Relaxed surfaces of ReTe2 (P-1)

Miller indices refer to the conventional cell with roughly a = 7.1 Å, b = 7.2 Å, c = 7.8 Å, alpha = 73.9°, beta = 76.1°, gamma = 61.1°. A slab's termination, or an adsorbate's site, needn't be the most stable one. Unless it was free, the lattice is the bulk crystal's, which may come from another functional.

A (001) slab (8 Re and 16 Te atoms), relaxed in r2SCAN+rVV10:
24
Lattice="7.0466 0 0 3.4794 6.2729 0 0 0 25.7046" pbc="T T F"
Te 9.692 5.275 7.246
Te 6.046 5.6 7.516
Te 4.441 2.185 7.799
Te 7.796 2.401 8.001
Re 8.119 6.036 9.23
Re 2.833 3.668 9.337
Re 4.072 6.189 9.283
Re 5.835 3.823 9.391
Te 2.677 1.183 10.614
Te 6.032 1.407 10.814
Te 7.907 4.26 11.112
Te 4.259 4.572 11.378
Te 0.882 0.805 14.327
Te 4.28 1.116 14.593
Te 6.155 3.969 14.891
Te 2.464 4.194 15.091
Re 6.353 1.554 16.314
Re 2.308 1.709 16.367
Re 4.548 5.46 16.421
Re 7.548 5.613 16.475
Te 4.392 2.975 17.704
Te 7.746 3.192 17.906
Te 9.62 6.049 18.189
Te 2.496 0.101 18.458
